Relaxed crystal structures

ZrMoO4 (Cmmm), relaxed in r2SCAN:
{"group": "Cmmm", "cell": {"a": 6.742, "b": 6.711, "c": 3.229}, "sites": [["Zr", "2a", 0, 0, 0], ["Mo", "2c", 0.5, 0, 0.5], ["O", "4g", 0.3138, 0, 0], ["O", "4j", 0, 0.1992, 0.5]]}
